Relaxed structures: amorphous SiO2/HfO2 with an oxide layer of 75% Cs and 25% Gd

Each slab has the added oxide between SiO2 below and HfO2 above. Learned potentials melted, quenched and relaxed it. DFT then relaxed only its middle, for up to 12 steps.

A slab (Cs6Gd2Hf24O102Si24), relaxed in r2SCAN:
158
Lattice="10.5 0 0 0 10.5 0 0 0 30" pbc="T T F"
O 6.88 1.986 5.196
O 9.453 3.037 5.186
O 0.9 5.006 5.289
O 8.8 5.603 5.41
O 7.811 8.13 5.431
O 8.746 0.333 5.569
O 3.539 5.602 5.587
O 6.226 5.941 5.689
O 4.389 0.881 5.848
Si 8.409 1.913 5.772
Si 9.922 4.499 5.806
O 1.839 7.519 5.8
O 4.967 3.49 5.895
Si 7.684 6.596 6.032
Si 5.539 1.998 6.119
Si 2.026 5.938 6.053
O 10.185 8.838 6.118
O 2.057 10.131 6.1
Si 4.941 5.082 6.206
Si 8.664 9.329 6.179
Si 1.22 8.806 6.543
Si 3.386 0.126 6.89
O 8.416 2.32 7.343
O 10.035 4.465 7.435
O 7.998 6.759 7.647
O 3.985 9.291 7.576
O 5.978 1.661 7.665
O 1.813 5.718 7.654
O 8.048 9.364 7.699
O 4.933 5.23 7.809
O 3.024 1.074 8.133
O 1.68 3.224 8.232
O 1.264 8.725 8.164
Si 0.859 4.606 8.349
O 5.887 7.891 8.358
Si 7.259 2.281 8.458
Si 7.469 8.053 8.499
Si 4.512 8.521 8.877
Si 2.753 2.357 9.038
O 6.708 3.7 9.045
Si 5.221 4.357 9.137
O 4.12 3.174 9.331
O 7.948 1.508 9.65
O 3.594 7.435 9.647
O 9.942 10.153 9.593
Si 0.685 9.073 9.654
O 0.402 4.835 9.883
O 7.641 8.15 10.098
O 5.309 9.505 10.055
O 2.014 1.934 10.391
O 5.132 5.397 10.378
Si 8.931 0.56 10.494
O 0.134 7.804 10.484
O 1.908 9.717 10.526
Si 3.86 6.315 10.83
O 2.643 5.282 11.015
Si 6.67 9.163 10.973
O 9.937 1.493 11.375
Si 1.101 4.929 11.357
O 7.768 10.322 11.378
Si 0.995 1.924 11.638
O 0.972 3.479 12.13
Si 10.433 7.605 12.143
O 4.146 6.998 12.247
Si 2.071 9.769 12.16
O 0.453 6.032 12.314
O 6.092 8.662 12.385
O 1.622 0.795 12.644
O 3.606 9.545 12.611
O 9.049 7.809 12.811
O 1.106 8.619 12.769
Si 4.627 8.332 13.083
Cs 5.544 1.367 13.614
Cs 7.319 6.029 13.91
O 4.815 8.176 14.613
Cs 8.267 9.227 15.575
O 4.252 2.357 15.681
Cs 1.195 1.593 15.925
Cs 4.682 5.005 16.473
Cs 0.124 6.695 16.591
O 5.996 10.496 16.774
O 6.838 7.117 16.926
Gd 4.704 8.491 17.023
Hf 4.625 1.315 17.224
O 2.94 7.076 17.199
O 3.171 10.468 17.162
O 8.721 8.621 18.624
O 8.708 5.18 18.717
O 8.691 1.936 18.762
O 6.015 1.999 18.772
O 0.996 1.775 18.91
O 3.46 1.895 18.861
O 6.198 5.135 18.938
O 0.986 5.171 18.908
Hf 7.415 6.973 18.904
O 6.035 8.622 18.909
O 1.001 8.768 18.885
O 3.478 5.085 18.983
Gd 7.443 10.491 19.034
O 3.487 8.744 19.056
Hf 2.395 6.95 19.158
Hf 2.282 10.453 19.226
Hf 7.574 3.558 19.33
Hf 2.262 3.508 19.472
Hf 10.083 8.705 20.34
Hf 10.082 1.724 20.396
Hf 10.085 5.315 20.416
Hf 4.878 1.779 20.516
Hf 4.903 5.229 20.487
O 8.966 6.982 20.5
Hf 4.87 8.718 20.534
O 9.059 10.485 20.544
O 3.734 0.079 20.628
O 9.002 3.537 20.731
O 3.756 6.935 20.665
O 0.987 6.98 20.838
O 6.26 6.974 20.846
O 1.036 0.019 20.863
O 6.203 0.045 20.879
O 3.728 3.462 20.856
O 6.291 3.46 20.935
O 0.979 3.481 20.952
O 5.094 1.745 22.574
O 10.344 1.74 22.566
O 5.094 5.245 22.573
O 10.342 5.244 22.566
O 5.096 8.747 22.573
O 10.345 8.745 22.57
O 2.374 1.746 22.761
O 7.623 1.747 22.767
O 2.374 5.244 22.766
O 7.624 5.248 22.773
O 2.375 8.744 22.765
O 7.625 8.749 22.768
Hf 1.262 3.493 23.048
Hf 1.262 6.995 23.049
Hf 1.26 10.494 23.047
Hf 6.512 3.497 23.058
Hf 6.512 6.999 23.056
Hf 6.509 10.498 23.057
Hf 3.845 1.744 24.157
Hf 9.099 1.745 24.154
Hf 3.848 5.244 24.158
Hf 9.101 5.245 24.157
Hf 3.847 8.744 24.157
Hf 9.099 8.747 24.156
O 5.146 3.496 24.532
O 10.397 3.493 24.523
O 5.146 6.994 24.529
O 10.398 6.99 24.525
O 5.145 10.495 24.533
O 10.397 10.495 24.526
O 2.703 3.494 24.578
O 7.956 3.496 24.584
O 2.703 6.995 24.579
O 7.955 7.001 24.583
O 2.702 10.497 24.573
O 7.954 10.498 24.581

A slab (Cs6Gd2Hf24O102Si24), relaxed in r2SCAN:
158
Lattice="10.5 0 0 0 10.5 0 0 0 31" pbc="T T F"
O 8.882 0.385 5.412
O 0.942 1.291 5.505
O 3.593 0.827 5.639
O 0.524 9.231 5.634
O 6.196 0.616 5.724
O 0.556 6.672 5.866
Si 10.387 0.167 5.992
O 2.601 3.229 6.147
Si 2.325 1.642 6.248
O 7.774 2.646 6.205
Si 7.65 1.052 6.258
O 9.667 4.363 6.363
O 2.803 8.039 6.371
Si 1.197 8.036 6.487
Si 4.857 0.524 6.622
O 7.023 5.058 6.628
O 5.389 7.23 6.554
Si 0.125 5.529 6.933
Si 8.195 3.984 6.984
O 4.294 5.002 6.959
Si 5.708 5.776 7.215
Si 4.173 8.086 7.231
O 4.696 9.592 7.324
Si 2.924 4.26 7.362
O 10.269 0.291 7.602
O 1.544 5.079 7.593
O 7.701 0.554 7.809
O 2.305 1.253 7.851
O 4.858 1.587 7.88
O 9.619 6.216 8.026
O 0.794 8.129 8.084
O 8.791 8.791 8.506
Si 8.999 10.402 8.512
O 8.339 3.732 8.581
O 3.883 7.493 8.725
Si 3.509 1.893 8.758
O 3.242 3.494 8.767
O 5.988 5.991 8.803
Si 9.894 7.629 8.763
Si 4.824 6.633 9.75
O 9.215 0.477 9.986
Si 8.754 3.885 10.144
O 3.591 1.381 10.275
O 3.931 5.434 10.338
O 10.103 7.325 10.321
O 10.346 3.754 10.437
O 8.248 5.363 10.68
Cs 1.417 9.778 10.882
O 8.061 2.66 10.994
O 5.3 7.5 11.029
Si 8.481 1.092 11.337
Si 9.271 6.434 11.46
Si 3.173 2.039 11.741
O 1.654 2.514 11.658
O 7.271 0.213 11.84
Si 3.535 4.886 11.793
Si 0.609 3.968 11.915
O 1.969 4.92 12.034
O 4.111 3.374 12.052
O 10.228 5.469 12.288
O 9.703 0.971 12.436
O 8.614 7.497 12.437
Si 4.825 7.452 12.619
O 3.433 0.848 12.791
O 3.766 8.685 12.834
O 4.14 5.963 12.861
O 10.459 3.338 13.303
Gd 7.466 9.132 13.366
Cs 7.166 4.631 13.574
O 6.032 7.504 13.63
Si 9.971 1.858 13.817
Si 3.905 10.097 13.775
Cs 1.255 7.299 14.101
O 5.466 10.278 14.116
O 8.517 2.051 14.511
O 0.681 1.244 14.678
O 2.87 9.932 14.979
Cs 2.706 3.795 15.182
Gd 6.719 1.105 15.447
O 8.017 9.666 15.43
O 5.07 2.389 16.121
O 0.358 9.008 16.205
Hf 1.437 0.286 16.336
Cs 5.104 7.523 16.73
Cs 9.499 3.644 16.995
O 2.034 6.422 17.007
O 2.776 1.571 17.107
O 10.266 0.883 17.152
Hf 9.003 9.897 17.216
O 4.929 0.02 17.379
Si 4.37 1.59 17.363
O 7.501 0.923 17.458
Hf 0.923 7.915 17.837
O 4.369 4.938 18.307
O 9.482 8.182 18.257
O 6.969 8.809 18.547
O 1.678 9.629 18.465
O 1.382 3.562 18.664
O 7.351 4.448 18.699
Hf 2.447 5.161 18.699
Hf 6.33 0.137 18.825
O 5.081 2.079 18.791
O 1.042 6.527 19.319
O 8.819 10.457 19.311
Hf 5.666 4.057 19.53
O 9.463 3.036 19.859
Hf 8.35 8.552 20.146
O 8.917 6.636 20.396
Hf 8.394 4.715 20.491
Hf 1.423 10.08 20.538
O 2.532 1.296 20.623
Hf 1.023 3.067 20.611
O 2.684 4.645 20.634
Hf 8.678 1.401 20.654
O 7.016 2.853 20.819
O 6.319 5.507 20.837
O 2.328 8.289 20.839
O 6.879 10.205 20.807
O 10.258 8.777 20.886
O 0.085 1.171 21.096
O 10.488 4.796 21.211
Hf 0.444 6.8 21.151
O 4.483 3.038 21.886
O 4.409 10.013 21.979
O 4.34 6.543 22.116
O 7.787 8.208 22.324
O 7.889 1.225 22.508
Hf 3.432 1.284 22.506
O 7.915 4.703 22.482
O 1.964 3.015 22.558
Hf 3.465 4.76 22.553
O 1.865 6.472 22.588
Hf 3.427 8.286 22.559
O 1.96 10.077 22.586
Hf 6.339 2.998 22.827
Hf 6.338 6.502 22.826
Hf 6.339 9.999 22.83
O 5.45 4.749 23.445
O 5.449 1.249 23.452
O 9.924 2.989 23.483
O 9.923 6.495 23.486
O 5.448 8.249 23.453
O 9.923 9.993 23.495
Hf 8.861 1.247 24.199
Hf 8.863 4.747 24.187
Hf 8.861 8.247 24.195
O 2.501 1.245 24.373
Hf 1.175 2.994 24.42
O 2.503 4.749 24.371
Hf 1.176 6.496 24.422
O 2.505 8.247 24.383
Hf 1.176 9.993 24.425
O 7.647 2.997 24.546
O 7.645 6.491 24.542
O 7.644 9.993 24.552
O 0.136 1.247 25.268
O 0.136 4.742 25.259
O 0.134 8.242 25.267

A slab (Cs6Gd2Hf24O102Si24), relaxed in r2SCAN:
158
Lattice="10.5 0 0 0 10.5 0 0 0 30" pbc="T T F"
O 8.595 2.858 5.111
O 0.786 3.398 5.287
O 10.207 0.818 5.375
O 5.875 2.416 5.432
O 2.65 5.409 5.449
O 3.262 2.797 5.586
Si 10.053 2.413 5.713
O 3.583 8.041 5.659
O 1.741 9.798 5.651
O 4.184 0.282 5.871
Si 7.246 3.088 6.012
Si 2.167 3.931 5.99
Si 4.482 1.883 6.116
O 9.866 8.601 6.069
O 5.073 6.066 6.223
Si 3.209 9.513 6.247
Si 0.245 10.005 6.185
O 7.181 4.684 6.295
Si 3.532 6.531 6.263
O 7.477 7.368 6.261
Si 6.567 6.095 6.798
Si 8.673 8.107 7.093
O 10.048 2.59 7.323
O 7.49 2.323 7.421
O 2.063 4.099 7.625
O 4.572 2.184 7.705
O 2.935 6.519 7.784
O 3.147 9.309 7.849
O 0.291 10.341 7.775
O 8.343 9.506 7.888
Si 8.811 2.454 8.343
O 6.499 6.269 8.419
O 8.938 7.068 8.362
Si 2.335 5.307 8.695
Si 9.527 10.202 8.785
O 1.114 7.97 9.004
Si 5.135 2.525 9.143
O 5.81 3.979 9.194
O 9.07 1.16 9.287
O 8.804 3.729 9.275
Si 2.422 8.933 9.266
O 0.85 5.348 9.388
Si 10.068 7.663 9.542
O 6.267 1.538 9.764
Si 6.201 5.43 9.791
O 3.286 5.011 9.911
O 9.676 9.179 10.003
O 3.872 2.402 10.143
O 3.549 8.142 10.16
O 1.998 10.189 10.262
O 7.555 5.317 10.734
Si 8.502 4.023 10.813
O 10.142 6.847 10.936
Si 0.504 5.473 10.974
O 5.186 5.859 10.959
Si 6.737 1.557 11.318
O 9.92 4.36 11.544
Si 3.566 5.418 11.495
O 7.376 0.144 11.636
O 7.811 2.778 11.593
Si 4.077 8.226 11.701
Si 3.949 2.439 11.75
O 1.809 5.41 11.888
O 5.618 8.627 11.88
Si 2.07 10.456 11.895
O 2.74 1.457 12.227
O 5.405 1.867 12.229
O 3.84 3.968 12.312
O 3.202 9.394 12.445
O 3.685 6.826 12.458
O 8.226 8.331 12.485
Si 6.963 9.307 12.525
O 0.734 10.325 12.755
Cs 0.633 2.724 13.705
Cs 6.955 6.108 13.68
Gd 9.297 9.686 13.988
O 6.9 9.824 14.041
Cs 1.899 7.893 14.606
O 9.464 0.985 15.288
O 9.725 8.18 15.484
Cs 5.097 0.517 15.911
Cs 9.541 4.247 16.643
O 2.701 9.088 17.099
Hf 8.945 0.812 17.153
Cs 3.779 6.285 17.181
O 7.715 9.579 17.249
O 7.407 2.048 17.38
O 8.105 6.513 17.411
Hf 9.235 8.183 17.377
O 10.318 9.938 17.838
O 9.901 2 18.477
Hf 1.647 9.36 18.633
O 5.663 4.858 18.685
O 0.374 7.611 18.675
O 5.723 7.745 18.896
O 5.64 0.734 18.987
O 0.562 4.506 19.042
O 8.032 4.184 19.137
Hf 7.241 6.144 19.15
Hf 6.793 9.57 19.169
Hf 7.317 2.22 19.379
O 1.778 0.731 19.456
O 8.32 8.176 19.475
O 8.262 0.374 19.608
O 3.406 3.153 20.027
O 3.196 9.03 20.011
Hf 10.296 1.05 20.194
O 3.436 5.89 20.26
Gd 3.904 0.856 20.371
Hf 4.954 4.385 20.418
Hf 1.925 4.459 20.375
Hf 9.548 4.23 20.467
Hf 9.986 7.643 20.51
O 8.681 6.045 20.635
Hf 4.541 7.728 20.553
O 8.758 2.452 20.84
O 0.283 9.52 20.841
O 5.94 2.674 20.894
O 0.776 2.804 21.024
O 5.967 6.121 21.008
O 5.797 9.39 20.979
O 0.723 6.025 21.082
O 4.663 0.833 22.621
O 9.914 0.838 22.615
O 4.66 4.336 22.618
O 9.908 4.338 22.616
O 4.662 7.836 22.621
O 9.911 7.83 22.618
O 1.939 0.831 22.817
O 7.191 0.833 22.808
O 1.937 4.333 22.821
O 7.187 4.333 22.809
O 1.939 7.826 22.82
O 7.188 7.833 22.809
Hf 0.824 2.582 23.102
Hf 6.073 2.582 23.099
Hf 0.823 6.079 23.108
Hf 6.072 6.082 23.098
Hf 0.826 9.58 23.102
Hf 6.072 9.583 23.103
Hf 3.41 0.83 24.206
Hf 8.66 0.833 24.198
Hf 3.411 4.33 24.207
Hf 8.657 4.332 24.2
Hf 3.41 7.829 24.208
Hf 8.658 7.831 24.2
O 2.262 2.581 24.633
O 4.703 2.582 24.572
O 7.51 2.582 24.626
O 9.951 2.584 24.571
O 2.263 6.08 24.639
O 4.706 6.082 24.575
O 7.511 6.083 24.624
O 9.952 6.081 24.58
O 2.261 9.579 24.631
O 4.704 9.585 24.578
O 7.511 9.583 24.626
O 9.952 9.585 24.569

A slab (Cs6Gd2Hf24O102Si24), relaxed in r2SCAN:
158
Lattice="10.5 0 0 0 10.5 0 0 0 30" pbc="T T F"
O 2.804 2.815 5.212
O 8.186 3.61 5.194
O 4.209 0.537 5.423
O 5.684 2.677 5.36
O 9.304 6.249 5.45
O 0.268 4.088 5.533
O 7.726 0.898 5.577
O 0.856 7.983 5.635
Si 4.201 2.12 5.785
Si 7.235 2.443 5.868
Si 9.264 4.665 5.867
O 3.549 8.567 5.943
O 8.827 8.846 5.876
O 6.186 9.282 5.856
Si 1.425 3.113 6.104
Si 9.853 7.605 6.186
Si 4.667 9.713 6.244
Si 7.643 9.903 6.269
O 0.707 1.694 6.498
Si 2.077 8.446 6.618
O 1.689 9.894 7.223
O 4.124 2.274 7.391
O 8.797 4.752 7.421
O 7.365 2.613 7.49
O 1.978 3.761 7.489
Si 0.971 0.713 7.78
O 10.065 7.369 7.813
O 4.688 10.034 7.832
O 2.145 7.383 7.851
O 7.71 10.076 7.88
Si 2.926 2.761 8.358
Si 7.881 3.848 8.408
O 10.11 0.345 8.543
O 1.993 1.491 8.788
Si 0.854 7.152 8.816
O 6.649 4.797 8.896
Si 8.726 10.207 9.148
Si 4.779 10.277 9.426
O 0.822 5.678 9.466
O 3.221 3.669 9.616
O 8.537 3.214 9.736
O 4.745 1.379 9.81
O 0.912 8.284 9.994
O 8.973 8.799 9.953
O 6.446 7.184 10.097
O 6.162 9.696 10.101
O 8.296 0.739 10.305
Si 6.327 5.572 10.294
O 3.591 9.655 10.361
O 4.767 5.402 10.723
Si 8.069 2.208 10.932
Si 3.567 4.403 10.997
Si 10.123 8.226 11.002
Si 0.737 5.433 11.073
Si 6.354 8.429 11.111
Si 5 1.847 11.363
O 6.529 2.326 11.441
O 7.271 5.109 11.474
O 0.017 4.105 11.55
O 2.3 5.241 11.587
O 10.277 6.684 11.567
Cs 1.121 1.005 11.65
O 4.058 3.094 11.888
Si 3.892 9.584 12.014
O 5.065 8.438 12.118
O 7.553 8.315 12.226
O 4.641 0.585 12.318
O 8.93 2.343 12.281
O 10.019 9.108 12.347
Si 9.892 3.514 12.965
O 2.686 9.423 12.98
Gd 7.236 6.062 13.4
Si 8.716 8.87 13.371
O 8.941 4.607 13.694
O 0.495 2.933 13.926
O 8.859 7.489 14.221
O 8.345 10.162 14.177
O 5.19 5.666 14.271
Cs 3.039 2.148 14.968
Cs 7.181 2.142 14.978
Cs 2.558 8.139 15.421
Gd 9.577 5.543 15.684
O 7.408 5.479 15.793
Hf 5.509 5.472 16.12
Cs 6.906 9.072 16.38
O 4.795 0.487 16.93
O 4.593 3.911 16.919
O 9.935 3.861 16.96
O 10.408 7.079 17.027
Cs 10.23 0.667 17.068
O 4.902 7.071 17.093
O 8.058 2.261 18.511
O 2.897 2.062 18.613
O 8.203 5.697 18.624
Hf 4.423 0.542 18.736
O 2.938 5.65 18.674
O 8.655 8.86 18.682
Hf 4.049 3.799 18.813
Hf 9.33 3.828 18.773
Hf 9.727 7.167 18.812
O 3.542 9.06 18.834
Hf 4.4 7.15 19
O 5.313 2.405 19.51
O 5.361 5.245 19.495
O 6.191 0.013 19.587
O 0.03 5.342 19.601
O 0.954 0.105 19.727
O 0.152 2.735 19.725
O 6.105 7.634 19.902
O 0.892 7.653 19.857
Hf 7.157 1.892 20.167
Hf 7.511 9.142 20.234
Hf 1.743 1.879 20.273
Hf 1.789 5.728 20.303
Hf 7.12 5.759 20.288
Hf 2.116 9.181 20.298
O 2.836 3.866 20.656
O 7.992 3.863 20.668
O 3.273 0.377 20.811
O 8.388 0.379 20.842
O 3.223 7.267 20.792
O 8.48 7.287 20.806
O 1.923 2.088 22.405
O 7.174 2.096 22.408
O 1.928 5.594 22.404
O 7.176 5.593 22.409
O 1.927 9.1 22.408
O 7.178 9.093 22.409
O 4.452 2.091 22.602
O 9.702 2.094 22.604
O 4.454 5.594 22.605
O 9.704 5.592 22.598
O 4.456 9.094 22.599
O 9.704 9.093 22.606
Hf 3.337 0.342 22.892
Hf 8.59 0.343 22.892
Hf 3.341 3.842 22.888
Hf 8.588 3.843 22.892
Hf 3.342 7.345 22.89
Hf 8.59 7.342 22.893
Hf 0.675 2.092 23.991
Hf 5.923 2.092 23.992
Hf 0.676 5.591 23.987
Hf 5.926 5.592 23.995
Hf 0.676 9.093 23.994
Hf 5.925 9.093 23.992
O 1.969 0.344 24.368
O 4.776 0.342 24.418
O 7.217 0.345 24.363
O 10.027 0.344 24.42
O 1.97 3.842 24.358
O 4.778 3.843 24.417
O 7.219 3.844 24.367
O 10.029 3.845 24.417
O 1.97 7.345 24.36
O 4.779 7.346 24.42
O 7.22 7.343 24.365
O 10.029 7.34 24.418

A slab (Cs6Gd2Hf24O102Si24), relaxed in r2SCAN:
158
Lattice="10.5 0 0 0 10.5 0 0 0 30" pbc="T T F"
O 7.322 1.73 5.155
O 6.641 9.567 5.235
O 9.236 10.458 5.264
O 7.495 7.1 5.421
O 0.609 8.67 5.38
O 7.77 4.581 5.473
O 1.306 0.767 5.623
Si 7.697 0.242 5.707
O 10.034 6.24 5.686
O 4.83 7.526 5.823
O 2.22 6.694 5.88
Si 0.179 10.134 5.918
Si 6.352 8.117 5.967
O 3.028 2.708 6.094
Si 7.357 3.101 6.061
Si 8.454 5.959 6.063
O 4.219 4.967 6.183
Si 0.727 7.261 6.181
Si 3.73 6.478 6.447
O 5.844 3.1 6.679
Si 1.938 1.7 6.796
Si 4.263 3.494 6.85
O 8.655 2.882 6.99
O 7.672 0.173 7.341
O 6.643 8.289 7.55
O 0.143 10.117 7.548
O 0.671 2.4 7.596
O 8.443 6.073 7.696
O 0.541 7.594 7.781
O 2.887 0.908 7.882
O 3.634 6.554 8.045
Si 9.725 2.888 8.178
O 3.903 3.24 8.442
Si 7.491 9.409 8.35
Si 0.024 8.908 8.629
O 10.012 4.357 8.812
O 8.912 8.842 8.944
Si 9.171 5.742 9.137
Si 3.381 1.831 9.203
O 9.011 1.91 9.26
O 6.54 9.92 9.504
Si 4.038 6.435 9.593
O 5.231 5.29 9.756
O 1.002 9.316 9.818
O 4.676 1.219 10.047
O 10.329 6.56 9.973
O 7.872 5.888 10.121
O 2.073 2.006 10.231
O 4.703 7.802 10.181
O 2.572 6.337 10.33
Si 5.965 0.358 10.649
Si 8.405 2.258 10.72
O 7.401 3.556 10.677
Si 6.601 5.014 10.652
Si 1.093 6.491 11.021
O 7.292 1.154 11.223
Si 1.469 9.354 11.371
O 9.87 2.326 11.534
Si 1.032 1.91 11.558
Si 4.47 8.523 11.614
O 3.055 9.32 11.595
O 5.491 9.801 11.805
O 0.947 7.895 11.899
O 0.967 0.3 11.956
O 0.93 5.229 11.991
O 6.093 5.337 12.136
O 1.704 2.87 12.682
O 3.476 4.95 12.808
O 4.58 7.418 12.786
Si 1.915 4.496 13.117
Si 4.862 5.79 13.188
Cs 8.652 4.34 14.171
O 1.356 4.81 14.554
O 5.437 5.573 14.616
Cs 9.309 9.401 14.661
Cs 3.991 10.173 14.786
O 1.387 9.758 15.365
Cs 0.91 2.126 16.079
Cs 5.558 3.107 16.272
O 8.633 0.882 16.546
Cs 6.352 7.494 16.474
O 9.499 4.502 16.77
Gd 0.972 5.622 16.759
O 0.173 7.708 16.993
O 3.137 7.91 17.154
Hf 1.586 9.207 17.166
O 2.909 0.408 17.403
O 2.741 4.432 17.444
Hf 8.688 0.881 18.424
O 7.471 2.688 18.454
O 7.777 6.021 18.595
O 7.819 9.508 18.626
O 0.058 9.938 18.595
Hf 8.854 4.267 18.668
O 10.103 2.491 18.786
O 10.471 5.707 18.826
O 5.097 6.024 18.754
O 5.116 9.53 18.798
Gd 9.195 7.771 18.854
O 4.613 2.538 18.952
Hf 3.953 7.776 19.019
Hf 3.682 4.487 19.149
Hf 3.762 0.611 19.162
O 2.584 9.182 19.515
O 2.687 6.357 19.655
O 2.107 1.064 20.198
O 7.436 0.889 20.267
Hf 6.309 2.585 20.284
O 2.1 3.995 20.268
Hf 6.497 6.039 20.336
Hf 6.529 9.543 20.317
Hf 0.716 2.517 20.439
O 7.491 4.262 20.429
Hf 0.926 9.785 20.422
Hf 0.999 5.805 20.481
O 7.567 7.773 20.558
O 0.118 7.816 20.688
O 4.987 4.35 20.846
O 5.008 7.786 20.818
O 4.991 0.726 20.863
O 10.162 0.787 20.93
O 10.149 4.258 20.904
O 0.92 2.537 22.51
O 6.169 2.542 22.503
O 0.922 6.043 22.509
O 6.17 6.039 22.501
O 0.922 9.539 22.513
O 6.171 9.539 22.503
O 3.639 2.54 22.695
O 8.894 2.541 22.702
O 3.644 6.041 22.702
O 8.892 6.043 22.697
O 3.643 9.543 22.695
O 8.896 9.54 22.703
Hf 4.759 0.792 22.982
Hf 10.011 0.791 22.994
Hf 4.757 4.29 22.984
Hf 10.007 4.293 22.988
Hf 4.76 7.792 22.982
Hf 10.011 7.79 22.993
Hf 2.173 2.539 24.092
Hf 7.42 2.54 24.089
Hf 2.173 6.04 24.093
Hf 7.42 6.04 24.087
Hf 2.178 9.54 24.094
Hf 7.423 9.539 24.089
O 0.879 0.791 24.47
O 3.323 0.79 24.511
O 6.127 0.793 24.456
O 8.568 0.79 24.515
O 0.875 4.294 24.461
O 3.318 4.286 24.513
O 6.123 4.291 24.459
O 8.566 4.293 24.512
O 0.881 7.789 24.468
O 3.324 7.793 24.512
O 6.128 7.791 24.457
O 8.569 7.788 24.516

A slab (Cs6Gd2Hf24O102Si24), relaxed in r2SCAN:
158
Lattice="10.5 0 0 0 10.5 0 0 0 30" pbc="T T F"
O 9.89 1.242 5.116
O 2.17 0.05 5.157
O 4.675 0.869 5.182
O 7.197 1.579 5.359
O 4.207 8.718 5.518
O 5.341 3.475 5.637
Si 0.76 0.581 5.809
Si 3.661 10.243 5.786
Si 5.706 1.906 5.902
O 4.379 6.017 5.896
O 2.787 3.875 5.998
Si 8.631 1.666 6.109
Si 4.265 4.461 6.351
Si 4.683 7.5 6.508
O 0.191 9.733 6.516
O 1.183 1.843 6.734
O 8.65 3.185 6.698
O 0.354 4.46 6.667
O 6.298 7.531 6.77
Si 1.56 3.396 6.946
O 8.454 5.859 7.073
Si 9.352 4.511 7.302
O 8.646 0.603 7.351
O 3.704 10.429 7.412
O 5.608 1.663 7.519
Si 7.62 7.162 7.657
O 8.622 8.437 7.654
Si 9.533 9.768 7.658
O 3.813 7.754 7.864
O 4.452 4.374 7.975
Si 4.726 0.668 8.442
O 2.054 3.38 8.491
O 9.582 4.357 8.898
O 2.533 5.82 9.031
O 5.886 10.085 9.044
Si 3.237 4.355 9.122
O 6.981 6.685 9.066
O 10.206 10.103 9.089
Si 3.145 7.29 9.263
O 4.105 1.374 9.72
Cs 7.186 2.767 9.657
O 1.966 8.115 10.02
O 10.385 6.503 10.197
O 4.447 7.378 10.207
Si 5.995 6.894 10.348
Si 9.824 5 10.373
Si 6.588 9.808 10.516
O 3.843 4.165 10.57
O 8.129 10.351 10.623
Si 9.779 10.297 10.65
Si 0.749 7.624 11.04
O 6.63 8.253 11.021
O 0.233 3.882 11.126
O 5.825 5.523 11.126
O 8.444 5.072 11.228
Si 4.333 1.181 11.375
O 10.335 1.152 11.376
O 10.339 8.957 11.375
O 5.676 0.158 11.531
O 5.065 2.558 11.853
Si 5.027 4.236 11.904
O 3.146 0.52 12.119
Si 10.295 2.637 12.151
O 8.663 2.793 12.41
O 1.213 6.953 12.414
Si 8.079 4.335 12.684
O 6.506 4.154 12.913
O 4.052 4.753 13.125
Cs 3.908 8.174 13.157
O 0.586 2.957 13.492
O 8.901 5.03 13.859
Gd 0.599 5.515 13.992
Cs 6.608 1.23 14.097
Cs 1.767 0.52 14.49
Si 3.799 4.121 14.617
O 3.864 2.537 14.771
O 2.479 4.954 15.159
O 10.467 6.805 15.618
O 4.87 4.568 15.833
Cs 7.302 6.442 16.059
O 4.101 7.605 16.102
O 4.563 0.201 16.239
Cs 10.216 2.994 16.578
Hf 3.638 5.917 16.847
Gd 4.586 2.284 16.925
O 1.789 9.131 16.898
Hf 0.306 7.902 17.19
Hf 3.826 9.3 17.302
O 8.884 8.818 17.381
O 2.745 2.96 17.634
O 1.847 6.387 17.65
O 5.613 8.635 18.234
O 4.683 5.959 18.499
Hf 7.512 9.321 18.718
O 6.967 0.78 18.828
O 0.644 1.178 18.833
O 5.851 3.182 18.812
O 3.531 10.445 18.917
O 0.497 4.2 19.115
O 0.008 7.319 19.157
Hf 1.904 2.695 19.381
Si 6.907 2.184 19.631
Hf 1.812 6.196 19.65
O 7.333 7.666 19.844
O 8.458 2.641 19.861
Hf 5.185 7.401 19.969
O 3.152 7.59 20.025
O 2.901 4.512 20.097
O 8.974 9.523 20.215
Hf 10.379 0.433 20.456
Hf 4.758 3.954 20.522
O 3.432 1.991 20.57
Hf 9.708 4.055 20.618
O 8.462 5.527 20.621
Hf 9.191 7.319 20.651
Hf 3.521 10.429 20.826
O 5.228 9.314 20.942
O 5.623 5.674 21.033
O 1.332 9.738 20.992
O 0.539 2.339 21.106
O 6.112 2.345 21.068
O 0.498 5.835 21.153
O 4.646 0.538 22.7
O 9.896 0.535 22.693
O 4.655 4.031 22.698
O 9.906 4.025 22.695
O 4.648 7.54 22.703
O 9.9 7.535 22.695
O 1.924 0.536 22.893
O 7.174 0.534 22.895
O 1.933 4.032 22.887
O 7.183 4.033 22.887
O 1.926 7.535 22.894
O 7.175 7.536 22.896
Hf 0.812 2.284 23.179
Hf 6.062 2.285 23.182
Hf 0.817 5.78 23.178
Hf 6.066 5.782 23.183
Hf 0.811 9.285 23.18
Hf 6.059 9.286 23.188
Hf 3.395 0.536 24.284
Hf 8.647 0.533 24.28
Hf 3.399 4.033 24.281
Hf 8.65 4.03 24.278
Hf 3.397 7.535 24.284
Hf 8.65 7.533 24.28
O 9.944 5.779 24.646
O 2.248 2.288 24.709
O 4.69 2.285 24.656
O 7.5 2.286 24.708
O 9.94 2.28 24.653
O 2.253 5.782 24.707
O 4.694 5.784 24.652
O 7.505 5.781 24.708
O 2.248 9.285 24.707
O 4.688 9.29 24.66
O 7.5 9.284 24.71
O 9.94 9.285 24.65
